Relaxed crystal structures

Sn3Ge4Si (P-43m), relaxed in r2SCAN+rVV10:
{"group": "P-43m", "cell": {"a": 5.954}, "sites": [["Si", "1a", 0, 0, 0], ["Sn", "3c", 0, 0.5, 0.5], ["Ge", "4e", 0.2371, 0.2371, 0.2371]]}

AuGe4P3 (P-43m), relaxed in r2SCAN+rVV10:
{"group": "P-43m", "cell": {"a": 5.625}, "sites": [["Au", "1a", 0, 0, 0], ["P", "3c", 0, 0.5, 0.5], ["Ge", "4e", 0.2436, 0.2436, 0.2436]]}

RuOs3Ge4 (R3), relaxed in r2SCAN+rVV10:
{"group": "R3", "cell": {"a": 6.888, "c": 8.452}, "sites": [["Ru", "3a", 0, 0, 0.131], ["Os", "9b", 0.3317, 0.4166, 0.2986], ["Ge", "3a", 0, 0, 0.8439], ["Ge", "9b", 0.279, 0.8905, 0.0604]]}

Sn3Ge4Si (I-42m), relaxed in r2SCAN+rVV10:
{"group": "I-42m", "cell": {"a": 5.953, "c": 11.887}, "sites": [["Si", "2a", 0, 0, 0], ["Sn", "2b", 0, 0, 0.5], ["Sn", "4d", 0, 0.5, 0.25], ["Ge", "8i", 0.2327, 0.2327, 0.1188]]}

Sn3Ge4Si (R3m), relaxed in r2SCAN+rVV10:
{"group": "R3m", "cell": {"a": 8.442, "c": 10.319}, "sites": [["Si", "3a", 0, 0, 0.006], ["Ge", "3a", 0, 0, 0.2441], ["Ge", "9b", 0.1606, 0.8394, 0.3261], ["Sn", "9b", 0.8349, 0.1651, 0.9136]]}

PbGe4Si3 (I-42m), relaxed in r2SCAN+rVV10:
{"group": "I-42m", "cell": {"a": 5.706, "c": 11.385}, "sites": [["Pb", "2a", 0, 0, 0], ["Si", "2b", 0, 0, 0.5], ["Si", "4d", 0, 0.5, 0.25], ["Ge", "8i", 0.2712, 0.2712, 0.1328]]}

Sn3Ge4Si (C2), relaxed in r2SCAN+rVV10:
{"group": "C2", "cell": {"a": 13.297, "b": 5.959, "c": 11.881, "beta": 116.6}, "sites": [["Si", "4c", 0.1216, 0, 0.1821], ["Sn", "4c", 0.1221, 0.5015, 0.9376], ["Sn", "4c", 0.1283, 0.0004, 0.6927], ["Sn", "4c", 0.1285, 0.4997, 0.4373], ["Ge", "2a", 0, 0.2209, 0], ["Ge", "2b", 0, 0.2484, 0.5], ["Ge", "4c", 0.2411, 0.7712, 0.1261], ["Ge", "4c", 0.0092, 0.7675, 0.247], ["Ge", "4c", 0.2408, 0.2299, 0.359]]}

Sn3Ge4Si (Pmn21), relaxed in r2SCAN+rVV10:
{"group": "Pmn2_1", "cell": {"a": 8.378, "b": 7.256, "c": 6.921}, "sites": [["Si", "2a", 0, 0.8304, 0.5], ["Sn", "2a", 0, 0.1597, 0.0006], ["Sn", "4b", 0.2485, 0.3295, 0.5014], ["Ge", "2a", 0, 0.827, 0.8484], ["Ge", "2a", 0, 0.1406, 0.3831], ["Ge", "4b", 0.2659, 0.3256, 0.8833]]}
